Relaxed structures: amorphous SiO2/HfO2 with an oxide layer of 50% Ga and 50% La

Each slab has the added oxide between SiO2 below and HfO2 above. Learned potentials melted, quenched and relaxed it. DFT then relaxed only its middle, for up to 12 steps.

A slab (Ga4Hf24La4O108Si24), relaxed in r2SCAN:
164
Lattice="10.5 0 0 0 10.5 0 0 0 29" pbc="T T F"
O 0.125 0.099 5.237
O 0.422 7.996 5.295
O 2.744 9.601 5.444
O 8.546 9.056 5.541
O 8.246 1.367 5.662
Si 1.164 9.407 5.703
O 7.656 3.997 5.846
O 8.871 6.288 5.805
Si 9.131 0.048 5.944
Si 9.46 7.758 6.025
O 4.395 0.877 6.394
O 6.388 6.367 6.381
O 4.925 8.612 6.459
Si 7.702 5.45 6.58
Si 3.871 9.848 6.629
Si 7.792 2.586 6.651
O 3.899 6.18 7.102
Si 5.206 7.167 7.142
O 3.931 3.467 7.205
O 6.352 2.299 7.305
O 1.158 9.436 7.315
Si 4.771 2.083 7.437
O 9.299 10.493 7.574
O 9.624 7.905 7.66
O 8.867 2.793 7.863
Si 3.706 4.853 8.037
Si 10.282 9.322 8.121
O 7.91 5.144 8.186
O 3.472 9.816 8.217
O 2.251 5.004 8.736
O 5.641 7.363 8.707
O 4.45 1.598 8.95
Si 8.786 3.986 8.974
O 4.754 4.998 9.271
O 10.282 4.453 9.353
Si 4.026 0.127 9.535
Si 1.075 5.323 9.749
O 0.69 6.881 9.7
O 10.471 9.393 9.711
Si 5.019 6.453 9.949
O 5.319 10.005 10.249
O 8.076 3.601 10.34
O 2.726 0.222 10.535
O 3.683 7.127 10.604
Si 0.327 8.127 10.649
O 1.637 5.04 11.236
O 5.948 6.137 11.271
O 2.394 2.567 11.414
O 9.459 7.798 11.463
O 1.587 8.416 11.612
Si 2.136 1.027 11.813
Si 8.271 3.894 11.913
La 6.739 9.401 11.87
Si 3.027 7.757 11.972
Si 2.519 3.994 12.113
O 0.557 0.851 12.185
O 4.114 4.378 12.167
O 8.965 5.315 12.302
O 8.455 0.243 12.39
O 6.736 3.832 12.436
Si 5.586 4.995 12.436
O 4.114 8.869 12.473
O 9.238 2.8 12.579
Si 9.136 6.879 12.775
Si 9.615 1.218 12.883
O 3.013 0.669 13.141
O 2.859 6.83 13.268
O 7.696 7.409 13.287
O 1.841 4.007 13.577
O 5.586 0.018 13.721
Si 4.035 10.018 13.665
O 10.337 7.066 13.841
O 5.665 5.518 13.955
Ga 1.881 5.688 14.304
O 9.712 1.34 14.516
Ga 6.931 6.58 14.862
O 3.545 9.39 15.046
O 5.863 7.991 15.314
O 3.287 5.516 15.532
O 8.868 9.249 15.536
O 0.685 5.501 15.731
La 9.891 3.591 15.79
O 8.498 6.325 15.817
Hf 10.158 7.654 15.839
La 6.811 10.185 15.807
La 5.109 3.752 15.914
Hf 4.001 7.548 15.88
Ga 10.027 0.359 16.052
O 6.864 2.131 16.131
O 1.9 7.544 16.322
O 0.639 9.511 16.436
O 6.348 5.396 16.52
O 0.751 1.817 16.595
Hf 2.11 5.652 17.394
O 8.875 0.831 17.561
O 4.031 6.323 17.596
O 4.079 8.728 17.639
O 3.315 3.806 17.726
O 8.538 3.974 17.769
O 9.709 7.043 17.813
Hf 2.013 9.144 17.831
O 2.908 0.559 17.913
O 0.734 4.093 17.87
Hf 7.64 6.086 17.909
O 7.069 8.084 17.903
Ga 7.451 2.273 17.951
Hf 1.918 2.343 18.152
O 6.264 0.175 18.315
O 5.825 2.958 18.492
O 1.843 7.296 18.741
Si 6.853 9.262 18.971
O 0.409 9.437 19.211
O 5.841 5.829 19.29
Hf 4.305 7.34 19.323
Hf 4.332 0.26 19.369
Hf 9.677 0.504 19.431
Hf 9.826 4.007 19.448
Hf 4.595 4.154 19.443
O 0.46 2.093 19.524
Hf 10.474 7.247 19.634
O 3.39 2.167 19.846
O 8.343 2.189 19.81
O 8.53 5.72 19.797
O 8.225 9.449 19.835
O 3.263 5.627 19.942
O 5.597 8.967 19.928
O 3.085 9.266 19.893
O 0.57 5.461 20.002
O 4.297 0.43 21.523
O 9.549 0.431 21.535
O 4.297 3.937 21.528
O 9.548 3.934 21.536
O 4.296 7.43 21.525
O 9.55 7.428 21.535
O 1.77 0.43 21.721
O 7.022 0.431 21.725
O 1.768 3.934 21.715
O 7.023 3.932 21.725
O 1.767 7.427 21.721
O 7.021 7.431 21.727
Hf 2.886 2.183 22.003
Hf 8.139 2.181 22.015
Hf 2.888 5.681 22.008
Hf 8.139 5.683 22.019
Hf 2.885 9.179 22.005
Hf 8.137 9.181 22.017
Hf 0.304 0.429 23.116
Hf 5.547 0.43 23.109
Hf 0.305 3.93 23.116
Hf 5.551 3.931 23.113
Hf 0.302 7.428 23.119
Hf 5.547 7.431 23.113
O 1.452 2.183 23.532
O 4.254 2.182 23.477
O 6.696 2.181 23.537
O 9.509 2.181 23.49
O 1.451 5.676 23.539
O 4.253 5.69 23.486
O 6.695 5.679 23.541
O 9.507 5.687 23.495
O 1.452 9.178 23.538
O 4.254 9.182 23.478
O 6.696 9.181 23.541
O 9.51 9.182 23.488

A slab (Ga4Hf24La4O108Si24), relaxed in r2SCAN:
164
Lattice="10.5 0 0 0 10.5 0 0 0 29" pbc="T T F"
O 7.008 1.477 5.266
O 7.602 4.289 5.299
O 7.91 9.407 5.351
O 3.692 1.853 5.466
O 8.846 6.849 5.524
O 3.615 4.779 5.566
O 2.352 7.379 5.642
O 5.194 10.15 5.67
O 0.074 8.82 5.874
Si 6.789 10.482 5.91
Si 7.038 2.917 6.036
O 2.514 9.981 5.968
Si 9.007 8.393 6.077
Si 3.836 0.393 6.22
Si 3.943 3.288 6.221
Si 7.943 5.652 6.171
Si 2.973 6.073 6.389
Si 1.629 8.667 6.362
O 6.534 6.389 6.483
O 5.534 3.272 6.576
O 1.665 5.462 7.14
O 8.116 2.613 7.202
O 4.109 6.675 7.395
O 2.869 3.189 7.45
O 8.678 5.124 7.535
O 6.96 10.434 7.531
O 8.649 8.45 7.675
O 3.984 0.674 7.825
O 0.127 3.354 7.754
Si 5.672 6.67 7.815
Si 1.584 4.051 7.918
Si 9.042 3.619 8.05
O 1.655 8.47 7.988
O 6.181 8.06 8.51
Si 7.398 9.168 8.451
O 5.913 5.393 8.783
Si 3.297 0.505 9.361
O 8.336 3.892 9.534
O 1.847 4.441 9.462
Si 1.671 8.521 9.565
O 1.839 1.234 9.713
Si 6.755 4.361 9.776
O 2.972 9.472 9.826
O 6.027 2.918 9.863
O 8.036 9.629 9.851
O 1.87 7.048 10.124
O 0.207 8.958 10.057
O 4.365 1.083 10.415
Si 2.369 5.584 10.476
O 3.969 5.703 10.641
Si 9.398 9.602 10.784
O 9.944 0.638 10.976
Si 0.974 1.177 11.128
Si 5.241 2.233 11.113
O 6.485 5.061 11.258
O 0.746 2.691 11.645
O 4.384 3.45 11.799
Si 4.889 5.008 11.783
O 1.708 5.169 11.875
O 9.002 8.808 12.11
O 1.761 0.282 12.226
O 6.148 1.684 12.345
Si 0.801 4.001 12.53
O 9.952 4.761 13.029
O 4.801 5.74 13.174
La 8.555 6.866 13.168
O 4.162 0.441 13.321
Si 2.612 0.124 13.623
Si 5.513 1.202 13.804
O 1.551 3.843 13.988
O 0.138 7.2 14.109
O 2.498 9.125 14.243
Ga 0.766 5.491 14.496
O 6.494 0.223 14.587
O 2.058 1.121 14.729
O 5.071 2.482 14.785
Ga 4.17 6.207 14.798
O 7.159 5.544 15.01
O 2.382 6.287 15.136
O 7.873 8.038 15.148
O 7.79 2.845 15.197
O 5.302 7.57 15.319
Hf 1.293 8.118 15.402
La 8.539 0.283 15.498
Ga 6.268 3.844 15.471
Si 6.806 6.983 15.712
La 2.665 2.87 15.803
Ga 9.254 3.573 15.922
O 4.739 4.884 15.97
O 10.225 5.144 15.971
O 10.242 2.042 16.129
O 10.361 9.266 16.059
O 6.654 6.835 17.354
La 5.133 9.107 17.385
O 1.27 7.441 17.468
O 6.525 0.531 17.633
O 6.39 3.641 17.62
O 3.809 0.6 17.682
O 1.188 3.68 17.782
O 9.102 3.814 17.839
O 3.947 7.055 17.8
O 9.1 0.227 17.882
O 1.141 0.274 17.912
O 3.86 3.601 17.95
O 9.269 7.241 17.965
Hf 5.082 5.387 18.066
Hf 10.43 5.534 18.073
Hf 10.489 1.932 18.197
Hf 10.434 9.042 18.153
Hf 5.234 1.991 18.28
O 6.689 8.901 19.177
Hf 7.79 7.217 19.32
Hf 2.617 7.318 19.303
Hf 2.583 0.245 19.358
Hf 7.719 0.198 19.351
Hf 7.76 3.748 19.368
Hf 2.476 3.764 19.416
O 1.407 5.609 19.437
O 6.609 5.481 19.486
O 1.383 8.938 19.584
O 1.427 2.017 19.682
O 6.631 2.017 19.72
O 3.89 9.052 19.686
O 9.152 2.017 19.779
O 3.914 5.444 19.802
O 9.178 5.424 19.786
O 9.129 9.022 19.827
O 3.949 1.941 19.877
O 2.764 0.248 21.475
O 8.014 0.231 21.475
O 2.765 3.742 21.469
O 8.014 3.732 21.469
O 8.014 7.235 21.473
O 2.764 7.25 21.472
O 0.043 0.241 21.671
O 5.294 0.239 21.668
O 0.043 3.739 21.671
O 5.293 3.739 21.665
O 0.041 7.244 21.672
O 5.293 7.242 21.667
Hf 4.178 1.99 21.954
Hf 9.429 1.989 21.956
Hf 4.181 5.491 21.95
Hf 9.431 5.488 21.956
Hf 4.177 8.992 21.957
Hf 9.427 8.991 21.959
Hf 1.514 0.244 23.062
Hf 6.763 0.234 23.059
Hf 1.519 3.742 23.057
Hf 6.766 3.734 23.055
Hf 1.516 7.245 23.059
Hf 6.764 7.235 23.058
O 2.812 1.997 23.43
O 8.058 1.983 23.427
O 2.815 5.494 23.423
O 8.063 5.479 23.428
O 2.809 8.996 23.432
O 8.058 8.98 23.433
O 0.368 1.994 23.487
O 5.617 1.987 23.482
O 0.374 5.494 23.482
O 5.621 5.488 23.479
O 0.367 8.996 23.488
O 5.616 8.987 23.485

A slab (Ga4Hf24La4O108Si24), relaxed in r2SCAN:
164
Lattice="10.5 0 0 0 10.5 0 0 0 29" pbc="T T F"
O 6.724 8.22 5.035
O 9.567 7.525 5.057
O 1.742 6.793 5.513
O 4.538 7.1 5.556
Si 8.147 7.855 5.825
Si 0.199 6.823 6.035
Si 5.357 8.448 5.974
O 7.968 3.675 6.205
O 10.166 5.298 6.285
Si 3.17 6.574 6.285
O 4.016 9.436 6.316
O 6.979 1.038 6.498
O 5.403 3.307 6.485
O 3.407 5.007 6.536
O 8.493 9.266 6.607
O 7.877 6.436 6.669
Si 6.842 2.643 6.833
Si 8.683 5.002 6.891
O 6.141 8.973 7.331
Si 7.304 10.127 7.318
O 0.11 7.643 7.437
Si 4.506 4.257 7.452
O 3.148 7.397 7.689
Si 3.329 9.028 7.764
O 1.824 9.548 8.014
O 6.963 2.756 8.443
O 5.345 5.358 8.366
O 3.683 3.305 8.463
O 8.854 4.557 8.464
Si 0.592 8.653 8.601
O 7.638 0.006 8.845
O 9.391 1.949 9.091
O 4.172 9.455 9.08
O 10.077 9.801 9.084
Si 8.34 3.2 9.219
Si 9.029 0.383 9.586
O 1.818 5.255 9.594
Si 2.967 4.079 9.758
Si 5.409 5.76 9.946
O 1.093 7.784 9.856
O 4.861 7.231 10.211
O 2.11 2.881 10.45
O 9.707 6.148 10.356
O 6.962 5.864 10.466
Si 0.858 6.306 10.474
Si 4.526 8.767 10.47
O 4.288 4.699 10.582
O 8.15 3.355 10.823
O 5.735 9.611 11.127
O 8.886 0.07 11.186
Si 8.342 6.377 11.222
O 3.277 8.813 11.498
O 8.252 7.947 11.681
Si 1.391 2.837 11.888
O 1.256 6.188 12.015
O 10.458 3.571 12.142
O 1.218 1.291 12.311
Si 8.818 3.752 12.254
Si 8.534 9.433 12.317
O 5.386 1.443 12.421
O 8.504 5.338 12.485
Si 5.752 10.385 12.56
O 2.506 3.536 12.859
Si 3.312 8.863 13.107
O 7.261 10.082 13.13
Ga 4.161 2.584 13.174
O 8.251 2.933 13.536
O 9.696 9.332 13.47
O 4.697 9.619 13.539
O 2.006 9.692 13.617
Si 1.7 0.764 13.764
O 3.229 7.463 13.874
O 5.095 3.834 14.009
La 1.641 5.489 14.046
O 3.16 1.404 14.203
Ga 6.717 3.305 14.536
O 8.836 7.246 14.795
Si 9.943 8.403 14.83
O 0.767 1.185 14.998
O 0.836 7.57 14.982
Ga 2.537 7.815 15.653
La 9.04 1.166 15.814
O 6.756 2.011 15.92
O 7.049 4.57 15.857
O 3.172 6.081 16.017
O 9.842 9.399 16.114
O 10.001 4.831 16.325
Hf 8.34 6.072 16.317
O 6.453 7.1 16.301
O 3.116 9.294 16.418
La 3.004 1.103 16.538
Ga 4.865 6.342 16.656
Hf 6.65 3.385 17.55
O 8.676 2.53 17.682
O 4.593 2.582 17.72
O 8.712 7.533 17.809
La 6.573 9.007 17.772
O 1.558 2.65 17.87
O 5.011 5.044 18.031
O 4.527 7.653 18.037
O 8.534 10.446 18.038
O 1.368 7.905 18.066
O 4.633 10.453 18.144
Hf 10.186 4.018 18.216
O 8.151 4.976 18.202
O 1.394 10.471 18.164
O 1.485 5.12 18.309
Hf 10.16 9.069 18.357
Hf 3.154 3.913 18.547
Hf 3.057 9.039 18.589
O 6.661 2.413 19.352
Hf 8.413 1.263 19.592
O 6.651 7.674 19.613
Hf 4.946 1.243 19.661
Hf 1.343 1.329 19.688
O 10.15 2.462 19.725
Hf 8.296 6.435 19.675
Hf 4.977 6.455 19.733
Hf 1.317 6.587 19.695
O 3.154 2.43 19.898
O 10.079 7.722 19.895
O 10.078 5.171 20.011
O 3.074 7.64 20.046
O 6.632 0.024 20.102
O 3.279 5.122 20.139
O 10.133 10.409 20.075
O 6.59 5.243 20.231
O 3.096 10.409 20.164
O 1.372 1.079 21.794
O 4.884 1.08 21.791
O 8.377 1.085 21.792
O 1.381 6.328 21.787
O 4.876 6.33 21.789
O 8.376 6.333 21.786
O 1.378 3.799 21.983
O 4.877 3.801 21.979
O 8.377 3.806 21.987
O 1.375 9.051 21.984
O 4.876 9.052 21.988
O 8.376 9.056 21.983
Hf 3.127 4.917 22.27
Hf 6.626 4.919 22.269
Hf 10.128 4.917 22.269
Hf 3.126 10.165 22.274
Hf 6.626 10.171 22.276
Hf 10.126 10.171 22.276
Hf 1.376 2.332 23.377
Hf 4.878 2.333 23.374
Hf 8.377 2.333 23.378
Hf 1.375 7.578 23.372
Hf 4.875 7.58 23.375
Hf 8.375 7.583 23.371
O 3.129 1.036 23.744
O 3.127 6.284 23.745
O 6.625 6.287 23.744
O 10.129 6.287 23.741
O 6.631 1.038 23.752
O 10.124 1.037 23.752
O 3.127 3.478 23.8
O 6.624 3.481 23.798
O 10.128 3.48 23.801
O 3.123 8.727 23.803
O 6.626 8.729 23.801
O 10.124 8.728 23.8

A slab (Ga4Hf24La4O108Si24), relaxed in r2SCAN:
164
Lattice="10.5 0 0 0 10.5 0 0 0 29" pbc="T T F"
O 8.241 4.316 5.262
O 5.349 4.508 5.395
O 0.232 5.026 5.381
O 10.277 2.437 5.784
O 2.716 5.594 5.795
O 0.695 7.567 5.852
Si 9.689 3.949 5.968
O 0.072 10.287 6.03
Si 6.854 4.629 6.077
O 8.18 1.117 6.224
Si 1.188 6.043 6.199
O 2.595 9.152 6.211
Si 3.985 4.705 6.321
O 5.634 1.477 6.444
Si 0.996 9.025 6.519
Si 9.772 1.103 6.582
O 3.477 3.138 6.559
O 6.851 6.189 6.587
O 5.046 8.304 7.023
Si 7.044 1.832 7.139
O 6.988 3.467 7.228
Si 4.295 1.884 7.256
Si 3.743 9.258 7.36
Si 5.669 6.847 7.526
O 3.729 0.395 7.574
O 9.613 4.097 7.595
O 4.532 5.652 7.571
O 0.929 5.877 7.81
O 0.747 9.041 8.129
O 9.845 1.242 8.233
O 7.288 1.22 8.635
O 4.702 2.615 8.641
Si 10.188 5.199 8.633
O 3.22 8.6 8.753
O 8.946 6.193 8.918
O 6.398 7.083 8.951
Si 8.728 0.943 9.364
Si 1.757 8.78 9.399
O 0.003 4.339 9.944
Si 7.658 6.599 9.854
O 8.415 9.989 9.955
Si 4.383 2.78 10.219
O 1.941 10.117 10.297
O 1.444 7.544 10.374
O 9.397 1.83 10.538
O 3.192 3.856 10.483
O 6.946 5.389 10.666
O 3.735 1.44 10.94
O 5.818 3.043 11.022
Si 9.948 3.268 11.044
O 8.091 7.689 10.97
Si 8.254 9.262 11.405
Si 2.801 0.185 11.526
O 8.581 3.79 11.725
Si 6.986 4.128 11.655
O 3.796 7.134 11.715
Si 2.231 4.016 11.812
Si 2.19 7.055 11.783
O 0.845 3.117 11.889
O 1.727 5.513 11.975
O 9.708 9.64 12.072
O 7.02 9.632 12.379
O 3.936 9.985 12.433
O 1.629 0.525 12.609
Si 0.117 0.071 13.033
O 3.225 3.539 13.019
O 1.652 7.944 13.002
La 5.179 8.092 13.13
La 5.165 1.472 13.237
O 6.52 4.292 13.165
O 9.89 1.394 13.573
O 9.74 6.622 13.963
O 7.157 1.696 14.125
Ga 0.478 7.815 14.392
O 0.187 9.692 14.411
Si 3.247 3.695 14.695
O 9.14 3.589 14.764
Ga 0.161 2.519 14.891
O 4.803 3.254 14.983
Hf 7.049 3.512 15.004
O 2.036 2.622 15.073
O 5.476 6.59 15.121
O 3.492 8.315 15.107
O 2.903 5.185 15.168
Ga 9.504 5.37 15.176
La 8.32 0.019 15.339
O 7.501 8.266 15.323
O 4.702 0.562 15.427
O 7.676 5.483 15.738
La 2.436 10.15 15.726
Ga 3.727 6.639 15.805
Si 6.869 6.907 15.92
O 0.695 8.088 16.248
O 10.455 1.278 16.262
O 0.268 4.963 16.387
O 7.002 2.309 16.648
Hf 5.379 1.29 17.209
O 6.493 7.089 17.514
O 4.092 2.7 17.696
O 3.749 6.935 17.654
O 6.383 9.965 17.654
O 3.8 10.108 17.815
O 9.019 10.084 17.766
O 9.066 6.611 17.881
Hf 10.273 8.292 18.004
Hf 10.358 1.23 18.244
O 9.505 3.133 18.216
Hf 5.129 8.474 18.235
Hf 10.442 5.031 18.276
O 1.043 9.871 18.415
O 1.802 4.582 18.846
O 0.939 6.945 18.948
O 1.62 1.698 19.081
O 6.787 4.776 19.147
O 6.681 1.485 19.196
Hf 3.145 3.115 19.325
Hf 7.822 3.142 19.416
Hf 2.793 6.401 19.38
Hf 7.678 6.554 19.373
Hf 7.675 10.125 19.377
Hf 2.683 10.356 19.471
O 6.46 8.359 19.721
O 3.676 8.385 19.826
O 9.072 8.426 19.83
O 9.141 1.19 19.908
O 3.972 1.307 19.983
O 4.018 4.884 19.951
O 9.168 4.987 19.959
O 2.704 3.115 21.547
O 7.953 3.109 21.548
O 2.703 6.61 21.547
O 7.952 6.613 21.547
O 2.702 10.109 21.546
O 7.952 10.111 21.548
O 5.232 3.11 21.745
O 10.483 3.11 21.744
O 5.232 6.612 21.743
O 10.481 6.606 21.744
O 5.233 10.111 21.744
O 10.479 10.109 21.744
Hf 4.12 1.36 22.028
Hf 9.368 1.36 22.03
Hf 4.118 4.861 22.03
Hf 9.368 4.858 22.031
Hf 4.118 8.361 22.029
Hf 9.367 8.357 22.03
Hf 1.456 3.109 23.134
Hf 6.705 3.11 23.134
Hf 1.455 6.607 23.134
Hf 6.704 6.611 23.133
Hf 1.454 10.108 23.131
Hf 6.706 10.11 23.135
O 2.752 1.361 23.499
O 8.003 1.363 23.505
O 2.752 4.863 23.506
O 7.999 4.861 23.502
O 2.753 8.36 23.504
O 8.003 8.36 23.506
O 0.311 1.36 23.557
O 5.56 1.36 23.559
O 0.309 4.858 23.56
O 5.559 4.862 23.558
O 0.311 8.358 23.554
O 5.561 8.363 23.557

A slab (Ga4Hf24La4O108Si24), relaxed in r2SCAN:
164
Lattice="10.5 0 0 0 10.5 0 0 0 29" pbc="T T F"
O 6.974 1.133 5.184
O 1.548 0.157 5.408
O 4.211 0.313 5.364
O 9.504 0.503 5.374
O 8.792 3.213 5.374
Si 8.408 1.641 5.772
O 10.424 8.464 5.902
Si 5.689 0.572 6.035
O 9.564 5.928 6.022
Si 2.854 0.858 6.08
Si 0.152 10.073 6.067
O 3.076 2.492 6.155
Si 8.686 4.574 6.319
O 7.142 5.053 6.301
O 6.045 9.573 6.529
Si 9.586 7.378 6.799
O 4.683 4.481 6.917
O 8.088 7.968 6.898
O 5.433 1.809 7.071
Si 4.251 2.934 7.217
O 8.391 1.663 7.407
Si 5.97 5.375 7.364
O 5.741 6.997 7.443
Si 6.633 8.383 7.441
O 2.651 0.529 7.69
O 0.504 2.255 7.745
O 0.215 10.229 7.703
O 9.149 4.119 7.813
Si 9.465 2.589 8.209
Si 1.196 0.878 8.324
O 10.138 7.206 8.332
O 3.826 2.789 8.756
O 6.43 4.784 8.8
O 6.766 9.087 8.884
O 9.299 2.21 9.778
O 1.366 0.642 9.872
Si 10.08 7.28 9.941
O 1.815 3.946 10.034
Si 3.326 3.427 10.152
O 8.486 7.157 10.197
Si 5.961 4.602 10.318
Si 6.14 9.537 10.314
O 4.336 4.692 10.489
O 0.136 8.735 10.545
O 4.532 9.748 10.463
O 0.271 5.999 10.636
O 6.788 0.469 10.702
O 6.367 3.11 10.739
O 3.248 7.503 11.027
Si 0.818 10.145 11.017
Si 0.958 4.656 11.265
O 6.49 5.768 11.3
Si 9.609 2.127 11.39
O 3.528 2.382 11.387
O 6.537 8.383 11.398
Si 7.504 7.062 11.467
Si 3.562 8.963 11.527
Si 6.733 1.8 11.597
O 10.372 3.506 11.721
O 10.293 0.668 11.765
O 2.17 9.843 11.903
O 8.197 2.057 12.216
O 1.945 4.964 12.46
O 5.622 1.673 12.824
La 3.866 6.159 12.766
O 8.291 7.009 12.823
Si 4.098 2.392 12.906
O 4.267 8.88 13.019
O 4.338 3.861 13.552
O 1.699 7.714 13.799
O 3.157 1.714 14.033
Ga 5.748 8.577 14.225
La 9.356 8.267 14.316
O 7.154 9.722 14.308
O 10.019 2.518 14.587
O 5.87 6.771 14.564
O 10.389 10.346 14.638
La 2.357 9.896 14.664
O 0.162 5.873 14.932
Si 1.593 6.626 15.006
O 2.938 5.69 15.085
La 6.603 1.205 15.325
Hf 3.26 3.668 15.393
Ga 9.966 4.202 15.353
O 8.131 4.45 15.351
Si 10.175 1.206 15.515
O 4.601 9.414 15.47
Ga 7.205 5.982 15.666
O 1.41 3.626 16.017
O 8.299 7.471 16.082
O 4.756 2.567 16.159
O 1.593 7.699 16.25
O 1.003 1.138 16.467
O 8.769 1.296 16.465
Ga 4.911 9.178 17.219
O 5.686 0.472 17.538
O 6.958 5.901 17.555
O 9.993 3.852 17.738
O 3.244 3.896 17.776
Hf 1.357 2.668 17.869
O 3.18 9.048 17.922
O 9.964 9.061 17.933
O 6.494 8.636 17.986
O 6.658 3.184 18.121
O 10.13 6.565 18.091
Hf 8.258 7.509 18.139
Hf 1.191 7.92 18.17
Hf 4.75 2.322 18.261
Hf 8.552 2.448 18.26
O 2.841 1.401 18.479
O 10.433 1.534 18.881
Hf 6.551 4.988 19.327
O 4.878 6.087 19.326
O 8.063 0.847 19.353
O 1.743 6.4 19.357
Hf 3.243 5.067 19.505
Hf 10.092 5.082 19.451
Hf 6.456 10.096 19.48
Hf 9.855 10.256 19.511
Hf 3.259 10.245 19.577
O 8.24 6.151 19.704
O 4.942 0.969 19.831
O 1.314 3.78 19.81
O 1.308 9.291 19.847
O 4.805 3.618 19.941
O 8.512 3.663 19.929
O 8.268 8.886 19.931
O 4.793 8.965 20.025
O 3.076 4.857 21.606
O 6.587 4.855 21.609
O 10.083 4.857 21.609
O 3.079 10.105 21.601
O 6.587 10.105 21.603
O 10.082 10.106 21.602
O 3.078 2.328 21.801
O 6.584 2.327 21.798
O 10.08 2.329 21.803
O 3.082 7.577 21.801
O 6.58 7.575 21.797
O 10.079 7.576 21.802
Hf 1.329 3.444 22.092
Hf 4.83 3.442 22.085
Hf 8.332 3.446 22.09
Hf 1.329 8.691 22.083
Hf 4.832 8.692 22.086
Hf 8.331 8.693 22.084
Hf 3.079 0.853 23.188
Hf 6.582 0.857 23.188
Hf 10.08 0.853 23.189
Hf 3.079 6.105 23.193
Hf 6.58 6.108 23.192
Hf 10.079 6.106 23.195
O 1.329 1.999 23.618
O 4.831 2.001 23.61
O 8.33 2.003 23.617
O 1.332 4.81 23.569
O 4.827 4.811 23.556
O 8.335 4.811 23.567
O 1.329 7.253 23.616
O 4.832 7.253 23.619
O 8.326 7.254 23.615
O 1.333 10.056 23.558
O 4.831 10.06 23.556
O 8.333 10.06 23.559

A slab (Ga4Hf24La4O108Si24), relaxed in r2SCAN:
164
Lattice="10.5 0 0 0 10.5 0 0 0 29" pbc="T T F"
O 3.003 5.303 5.33
O 2.218 7.992 5.363
O 0.328 6.162 5.563
O 0.389 10.054 5.6
O 3.007 0.001 5.893
O 3.948 2.685 5.884
Si 1.937 6.441 5.868
O 8.006 0.011 6.021
O 5.602 4.932 6.11
O 9.13 8.247 6.089
Si 1.809 9.397 6.125
Si 4.059 4.326 6.176
O 8.254 5.712 6.328
Si 9.542 6.713 6.441
Si 9.46 9.825 6.384
Si 3.913 1.186 6.602
O 5.473 0.71 6.758
Si 6.841 5.403 7.107
Si 6.946 0.243 7.264
O 2.064 6.485 7.493
O 3.537 4.511 7.657
O 1.465 8.93 7.688
O 6.519 6.773 7.931
O 9.767 10.467 7.874
O 3.166 1.264 8.048
O 10.076 6.903 7.967
O 6.835 9.361 8.134
O 7.665 1.368 8.216
O 7.048 4.171 8.163
Si 1.074 7.456 8.328
Si 9.141 1.09 8.89
Si 2.523 5.329 8.863
O 1.241 4.325 8.981
Si 6.793 7.977 8.989
O 10.055 2.446 9.126
O 5.141 2.676 9.194
Si 4.06 1.504 9.406
O 5.142 8.046 9.399
Si 6.462 3.539 9.538
O 1.705 6.802 9.639
O 4.948 0.171 9.682
Si 0.085 3.756 9.953
O 3.49 5.216 10.149
O 9.236 0.227 10.252
O 6.038 4.86 10.343
Si 4.609 9.218 10.326
O 9.434 4.832 10.412
O 7.448 7.863 10.456
O 3.03 1.708 10.613
O 7.439 2.757 10.599
O 3.038 9.204 10.691
Si 4.73 5.304 11.132
O 0.706 3.321 11.387
Ga 2.547 0.231 11.515
O 10.127 7.059 11.599
O 5.621 9.153 11.674
Si 9.642 0.342 11.787
Si 9.212 5.717 11.785
O 5.167 6.692 11.825
Si 6.617 7.489 11.95
O 0.771 0.855 11.98
Si 7.314 2.325 12.2
O 7.678 6.143 12.165
O 5.904 1.567 12.353
O 4.483 4.308 12.395
O 8.568 1.287 12.467
O 9.727 9.441 12.495
Si 1.003 2.417 12.663
Si 10.385 8.024 12.849
Ga 5.345 10.48 12.946
O 2.534 2.559 13.148
O 9.812 5.007 13.106
O 3.424 10.457 13.142
O 7.534 3.461 13.318
O 1.474 8.124 13.283
Si 3.41 3.877 13.55
O 6.647 7.888 13.565
O 2.359 5.073 13.735
O 0.057 2.34 13.931
O 9.628 7.547 14.158
Ga 2.713 9.218 14.305
La 6.302 5.18 14.441
Ga 2.032 6.624 14.503
Hf 9.582 3.9 14.678
O 5.663 10.341 14.707
O 4.39 3.531 14.779
O 3.6 7.661 14.791
Hf 6.563 8.681 15.461
O 7.989 4.332 15.83
O 2.147 9.973 15.853
La 4.359 1.469 16.046
O 0.371 4.521 15.951
O 1.13 7.14 16.021
O 8.264 9.639 15.983
O 7.758 7.095 16.069
Hf 9.633 7.954 16.066
O 5.795 5.659 16.743
O 5.393 8.735 17.043
La 3.182 7.75 17.252
O 2.456 1.694 17.364
O 9.634 6.573 17.522
O 6.487 1.021 17.558
O 9.942 1.323 17.577
O 2.841 5.377 17.58
Hf 7.825 5.436 17.57
Hf 1.356 0.089 17.716
O 4.607 2.949 17.707
O 10.252 9.144 17.731
Hf 8.288 0.184 17.782
Hf 0.794 5.22 17.816
O 9.396 4.188 18.283
Hf 4.71 5.059 18.343
O 2.719 9.491 18.541
O 6.712 4.224 18.712
Hf 6.1 2.4 19.141
O 1.26 3.675 19.062
O 7.95 9.22 19.059
Hf 2.968 2.519 19.186
Hf 9.997 2.56 19.189
O 4.636 6.795 19.347
Hf 9.573 7.75 19.252
La 5.527 9.02 19.368
O 8.067 6.503 19.532
O 0.758 6.575 19.468
O 1.106 1.162 19.615
O 8.089 1.543 19.552
O 4.534 1.07 19.677
O 4.397 3.805 19.893
O 2.761 2.48 21.301
O 6.258 2.481 21.297
O 9.759 2.482 21.298
O 2.762 7.728 21.285
O 6.265 7.731 21.284
O 9.768 7.728 21.282
O 2.765 5.199 21.484
O 6.263 5.202 21.476
O 9.763 5.201 21.482
O 2.763 10.453 21.488
O 6.262 10.455 21.492
O 9.764 10.455 21.486
Hf 1.013 1.069 21.78
Hf 4.512 1.07 21.784
Hf 8.014 1.07 21.781
Hf 1.015 6.316 21.764
Hf 4.513 6.317 21.763
Hf 8.014 6.319 21.762
Hf 2.764 3.733 22.883
Hf 6.263 3.737 22.878
Hf 9.761 3.735 22.88
Hf 2.763 8.977 22.872
Hf 6.264 8.979 22.874
Hf 9.765 8.977 22.87
O 1.013 7.68 23.24
O 4.517 7.685 23.235
O 8.016 7.686 23.235
O 1.009 2.435 23.255
O 4.514 2.438 23.258
O 8.011 2.44 23.253
O 1.013 4.878 23.298
O 4.514 4.883 23.298
O 8.01 4.884 23.296
O 1.013 10.122 23.302
O 4.51 10.126 23.307
O 8.016 10.126 23.302
